Relaxed structures from a DFT study of one Y atom on free-standing monolayer 1H-MoS2 with one S vacancy in the upper face

They can include metastable forms and reference structures, such as a clean host or a free molecule. Learned potentials proposed many of the starting structures, and made any amorphous part.

A slab (Mo27S53Y, net moment 1 μB), relaxed in r2SCAN+rVV10:
81
Lattice="14.2758 8.2421 0 -14.2758 8.2421 0 0 0 17" pbc="T T F"
S 14.273 8.241 6.568
S -1.597 2.831 6.653
S 1.594 2.787 6.674
S -9.478 5.475 6.749
S 0.003 5.539 6.749
S -11.065 8.229 6.674
S 11.051 8.218 6.674
S -1.634 13.704 6.674
S 1.653 13.686 6.652
S -4.764 2.75 6.766
S 4.758 2.747 6.78
S -6.333 5.497 6.787
S -3.181 5.513 6.775
S 3.178 5.495 6.784
S 6.337 5.491 6.796
S 9.493 5.481 6.763
S -7.928 8.248 6.784
S -4.762 8.25 6.801
S 4.763 8.236 6.801
S 7.927 8.242 6.784
S -1.592 8.259 6.786
S 1.594 8.252 6.786
S -6.353 10.985 6.796
S -3.174 10.987 6.784
S -0.001 10.984 6.766
S 3.184 10.973 6.775
S 6.356 10.977 6.786
Mo 1.547 0.893 8.141
Mo -1.572 0.951 8.106
Mo 0.037 14.648 8.105
Mo -0.009 3.664 8.248
Mo 3.168 14.645 8.248
Mo 3.151 3.642 8.316
Mo -6.336 3.661 8.339
Mo -3.161 3.658 8.303
Mo -7.93 6.41 8.331
Mo -4.755 6.412 8.349
Mo -1.585 6.418 8.327
Mo 1.586 6.412 8.331
Mo 7.935 6.41 8.339
Mo 11.118 6.419 8.259
Mo -9.546 9.151 8.316
Mo 0.002 9.167 8.339
Mo 3.176 9.161 8.349
Mo 9.541 9.16 8.311
Mo -4.757 11.909 8.339
Mo -1.573 11.925 8.311
Mo 1.587 11.919 8.302
Mo 4.765 11.903 8.327
Mo 6.336 3.658 8.35
Mo 4.754 6.403 8.355
Mo -6.354 9.159 8.355
Mo -3.171 9.168 8.352
Mo 6.354 9.154 8.352
S 1.498 2.636 9.808
S -1.518 2.654 9.801
S -11.244 8.221 9.808
S 11.244 8.255 9.813
S 1.539 13.843 9.801
S -1.505 13.852 9.813
S -4.731 2.741 9.874
S 4.726 2.729 9.883
S -6.347 5.493 9.897
S -3.155 5.474 9.883
S -0.002 5.463 9.855
S 3.152 5.465 9.89
S 6.349 5.492 9.906
S 9.557 5.518 9.864
S -7.967 8.24 9.89
S -4.759 8.245 9.908
S -1.58 8.243 9.897
S 1.584 8.242 9.897
S 4.761 8.24 9.908
S 7.967 8.246 9.89
S -6.346 10.995 9.906
S -3.152 11.019 9.89
S 0.008 11.017 9.873
S 3.163 11.015 9.883
S 6.348 10.995 9.897
S 4.73 13.752 9.855
Y 14.087 8.133 10.432

A slab (Mo27S53Y, net moment 1 μB), relaxed in r2SCAN+rVV10:
81
Lattice="14.2758 8.2421 0 -14.2758 8.2421 0 0 0 17" pbc="T T F"
S -0.001 0.022 6.568
S -1.592 2.825 6.672
S 1.59 2.826 6.672
S -9.481 5.492 6.748
S 9.479 5.492 6.747
S -11.027 8.23 6.651
S 11.025 8.231 6.652
S -1.618 13.731 6.674
S 1.615 13.732 6.674
S -4.764 2.771 6.765
S 4.762 2.771 6.764
S -6.329 5.512 6.784
S -3.175 5.519 6.782
S -0.001 5.543 6.76
S 3.173 5.519 6.781
S 6.327 5.512 6.784
S -7.912 8.261 6.773
S -4.752 8.262 6.799
S -1.587 8.273 6.794
S 1.585 8.273 6.793
S 4.75 8.262 6.799
S 7.91 8.261 6.774
S -6.351 10.999 6.785
S -3.171 11.005 6.782
S -0.001 11.012 6.778
S 3.169 11.005 6.782
S 6.348 10.999 6.785
Mo -12.668 9.149 8.104
Mo 12.666 9.149 8.104
Mo -0.002 14.719 8.142
Mo -11.099 6.439 8.247
Mo 11.097 6.439 8.247
Mo -6.339 3.678 8.337
Mo -3.163 3.662 8.309
Mo -0.001 3.667 8.256
Mo 3.161 3.663 8.309
Mo 6.337 3.678 8.337
Mo -7.926 6.427 8.326
Mo -4.751 6.426 8.35
Mo -1.585 6.429 8.336
Mo 1.583 6.429 8.336
Mo 4.749 6.426 8.35
Mo 7.924 6.427 8.326
Mo -9.529 9.172 8.301
Mo -6.347 9.174 8.347
Mo -0.001 9.189 8.348
Mo 6.344 9.174 8.347
Mo 9.527 9.172 8.301
Mo -4.761 11.925 8.33
Mo 4.759 11.925 8.33
Mo -1.58 11.954 8.314
Mo 1.577 11.955 8.315
Mo -3.169 9.186 8.353
Mo 3.166 9.186 8.353
S -1.528 2.641 9.811
S 1.526 2.641 9.811
S -11.22 8.251 9.8
S 11.218 8.25 9.8
S -1.536 13.889 9.808
S 1.533 13.89 9.808
S -4.74 2.748 9.872
S 4.738 2.748 9.871
S -9.545 5.533 9.853
S -6.347 5.51 9.895
S -3.158 5.483 9.888
S -0.001 5.47 9.861
S 3.156 5.483 9.887
S 6.345 5.51 9.895
S 9.542 5.533 9.853
S -7.958 8.259 9.882
S -4.757 8.262 9.906
S -1.583 8.261 9.903
S 1.58 8.261 9.903
S 4.755 8.262 9.906
S 7.956 8.259 9.882
S -6.347 11.013 9.895
S -3.158 11.042 9.889
S -0.001 11.047 9.882
S 3.156 11.042 9.889
S 6.344 11.013 9.896
Y 0.001 0.24 10.432

A slab (Mo27S53Y, net moment 1 μB), relaxed in r2SCAN+rVV10:
81
Lattice="14.2758 8.2421 0 -14.2758 8.2421 0 0 0 17" pbc="T T F"
Y 12.604 7.276 6.128
S 10.937 8.39 7.52
S -1.539 13.52 7.521
S 0.09 0.052 7.585
S -1.598 2.828 7.619
S 1.624 2.809 7.641
S -11.031 8.245 7.641
S 1.651 13.687 7.62
S -4.8 2.797 7.724
S 4.774 2.756 7.722
S -9.485 5.484 7.722
S -3.181 5.513 7.74
S 0.006 5.528 7.722
S 3.18 5.515 7.737
S 6.325 5.497 7.727
S 9.494 5.482 7.673
S -7.91 8.239 7.737
S 7.865 8.259 7.716
S -3.192 10.925 7.715
S 0.023 10.929 7.724
S -6.353 10.972 7.727
S 3.184 10.974 7.74
S -6.344 5.503 7.756
S -4.761 8.225 7.758
S -1.585 8.23 7.753
S 1.593 8.239 7.756
S 4.742 8.249 7.759
S 6.335 10.996 7.753
Mo 1.616 0.933 9.11
Mo 11.152 6.438 9.141
Mo 12.667 9.167 9.054
Mo -0.002 14.629 9.055
Mo 0.009 3.654 9.218
Mo -11.107 6.423 9.218
Mo 9.475 9.181 9.245
Mo -1.587 11.859 9.243
Mo -6.355 3.674 9.308
Mo -3.165 3.656 9.255
Mo 3.173 3.665 9.263
Mo 6.35 3.666 9.283
Mo -7.932 6.417 9.301
Mo -4.758 6.403 9.317
Mo -1.583 6.402 9.299
Mo 1.59 6.407 9.301
Mo 4.757 6.412 9.305
Mo 7.925 6.421 9.255
Mo -3.174 9.143 9.307
Mo 0.004 9.144 9.308
Mo -9.516 9.158 9.263
Mo -6.344 9.157 9.305
Mo 3.166 9.163 9.318
Mo 6.33 9.165 9.307
Mo -4.753 11.896 9.255
Mo 1.584 11.916 9.255
Mo 4.752 11.913 9.3
S -1.532 2.629 10.735
S 9.588 5.536 10.746
S 11.19 8.24 10.69
S -1.544 13.814 10.69
S 1.512 13.844 10.736
S 1.547 2.663 10.765
S 4.748 2.742 10.827
S 0.004 5.446 10.827
S -9.558 5.523 10.828
S 6.368 5.499 10.84
S 7.947 8.235 10.832
S -11.196 8.251 10.765
S -6.33 11.008 10.84
S -3.169 11.008 10.831
S -0.003 11.012 10.831
S 9.535 10.977 10.832
S -6.355 5.498 10.872
S -3.156 5.456 10.851
S 3.169 5.47 10.852
S -4.761 8.239 10.871
S -1.585 8.229 10.867
S 1.583 8.232 10.872
S 4.754 8.242 10.871
S -7.953 8.252 10.852
S 3.147 11.023 10.852
S 6.334 10.998 10.868

A slab (Mo27S53Y, net moment 1 μB), relaxed in r2SCAN+rVV10:
81
Lattice="14.2758 8.2421 0 -14.2758 8.2421 0 0 0 17" pbc="T T F"
Y -0.055 14.707 6.008
S -1.638 13.682 7.742
S 1.637 13.685 7.748
S 0.003 0.077 7.78
S -1.607 2.785 7.797
S 1.606 2.791 7.794
S -9.477 5.485 7.833
S 9.479 5.486 7.84
S 11.056 8.25 7.764
S -11.052 8.255 7.766
S -0.007 10.962 7.846
S -4.767 2.758 7.855
S 4.768 2.758 7.856
S -6.327 5.494 7.868
S -3.172 5.503 7.869
S -0.001 5.506 7.86
S 3.173 5.504 7.869
S 6.328 5.494 7.87
S -7.905 8.244 7.854
S -4.753 8.238 7.881
S -1.59 8.236 7.877
S 1.588 8.236 7.875
S 4.753 8.237 7.879
S 7.906 8.242 7.855
S -6.347 10.985 7.869
S -3.183 10.966 7.863
S 3.181 10.965 7.86
S 6.347 10.984 7.866
Mo -11.096 6.432 9.335
Mo 11.096 6.44 9.342
Mo -12.662 9.163 9.276
Mo 12.659 9.15 9.277
Mo 0.002 14.66 9.25
Mo 0.001 3.644 9.378
Mo -6.344 3.662 9.42
Mo -3.167 3.657 9.402
Mo 3.166 3.658 9.402
Mo 6.343 3.662 9.422
Mo -7.922 6.412 9.409
Mo -4.752 6.406 9.435
Mo -1.584 6.405 9.428
Mo 1.584 6.405 9.427
Mo 4.752 6.407 9.435
Mo 7.921 6.411 9.412
Mo -9.516 9.153 9.386
Mo -6.342 9.157 9.429
Mo -3.171 9.157 9.435
Mo 0 9.156 9.423
Mo 3.17 9.157 9.432
Mo 6.341 9.158 9.428
Mo 9.518 9.153 9.384
Mo -4.757 11.908 9.412
Mo -1.58 11.897 9.396
Mo 1.573 11.904 9.383
Mo 4.756 11.91 9.407
S -1.548 2.658 10.915
S 1.548 2.661 10.918
S -9.545 5.519 10.936
S 9.542 5.518 10.942
S -11.176 8.236 10.905
S 11.174 8.238 10.912
S -1.542 13.832 10.877
S 1.543 13.83 10.874
S -6.348 5.491 10.981
S -3.161 5.471 10.983
S 0 5.457 10.965
S 3.161 5.472 10.983
S 6.347 5.492 10.983
S -7.949 8.241 10.968
S -4.758 8.241 10.992
S -1.58 8.239 10.988
S 1.581 8.24 10.987
S 4.757 8.243 10.991
S 7.949 8.243 10.968
S -9.532 10.972 10.96
S -6.341 10.996 10.979
S -3.162 11.012 10.974
S 0.004 11.013 10.963
S 3.155 11.017 10.965
S 6.338 10.997 10.976
S 9.531 10.972 10.959

A slab (Mo27S53Y, net moment 1 μB), relaxed in r2SCAN+rVV10:
81
Lattice="14.2758 8.2421 0 -14.2758 8.2421 0 0 0 17" pbc="T T F"
Y -0.002 1.93 6.128
S -1.799 2.815 7.52
S 1.796 2.815 7.52
S -11.029 8.211 7.618
S 11.026 8.21 7.618
S -1.622 13.671 7.641
S 1.619 13.671 7.641
S -0.001 16.38 7.584
S -3.22 5.543 7.716
S -0.001 5.521 7.674
S 3.218 5.542 7.717
S -7.912 8.24 7.74
S 7.91 8.24 7.739
S -1.598 8.256 7.729
S 1.597 8.257 7.73
S -9.454 11 7.724
S -3.186 10.971 7.737
S -0.001 10.97 7.723
S 3.184 10.972 7.738
S 9.452 10.999 7.723
S -4.785 13.713 7.721
S 4.782 13.714 7.722
S -6.357 5.499 7.753
S 6.354 5.499 7.753
S -4.773 8.252 7.759
S 4.771 8.253 7.759
S -6.339 10.984 7.756
S 6.337 10.984 7.756
Mo -1.607 0.927 9.053
Mo 1.605 0.928 9.054
Mo -0.001 3.606 9.141
Mo -0.001 14.617 9.11
Mo -3.213 3.686 9.243
Mo 3.212 3.687 9.246
Mo -3.161 14.649 9.218
Mo 3.158 14.649 9.218
Mo -7.942 6.412 9.299
Mo -4.773 6.419 9.307
Mo -1.598 6.407 9.256
Mo 1.596 6.408 9.256
Mo 4.771 6.419 9.308
Mo 7.94 6.412 9.299
Mo -9.528 9.154 9.255
Mo -6.352 9.16 9.317
Mo -3.175 9.157 9.306
Mo -0.001 9.151 9.285
Mo 3.173 9.158 9.306
Mo 6.351 9.161 9.318
Mo 9.526 9.154 9.254
Mo -7.917 11.908 9.308
Mo -4.754 11.902 9.301
Mo -1.588 11.903 9.264
Mo 1.585 11.903 9.264
Mo 4.752 11.903 9.301
Mo 7.915 11.908 9.308
S -1.542 2.67 10.689
S 1.54 2.672 10.689
S -0.001 5.41 10.747
S -11.233 8.253 10.736
S 11.231 8.252 10.735
S -4.739 2.738 10.83
S 4.738 2.738 10.832
S -3.16 5.482 10.832
S 3.158 5.484 10.833
S -1.579 8.218 10.841
S 1.577 8.219 10.841
S -0.001 11 10.829
S -4.715 13.757 10.827
S -1.534 13.812 10.765
S 1.531 13.812 10.765
S 4.713 13.758 10.827
S -6.359 5.499 10.867
S 6.357 5.5 10.867
S -7.974 8.247 10.851
S -4.761 8.245 10.872
S 4.76 8.246 10.872
S 7.972 8.247 10.851
S -6.338 10.996 10.872
S -3.154 11.003 10.853
S 3.151 11.004 10.853
S 6.336 10.996 10.872
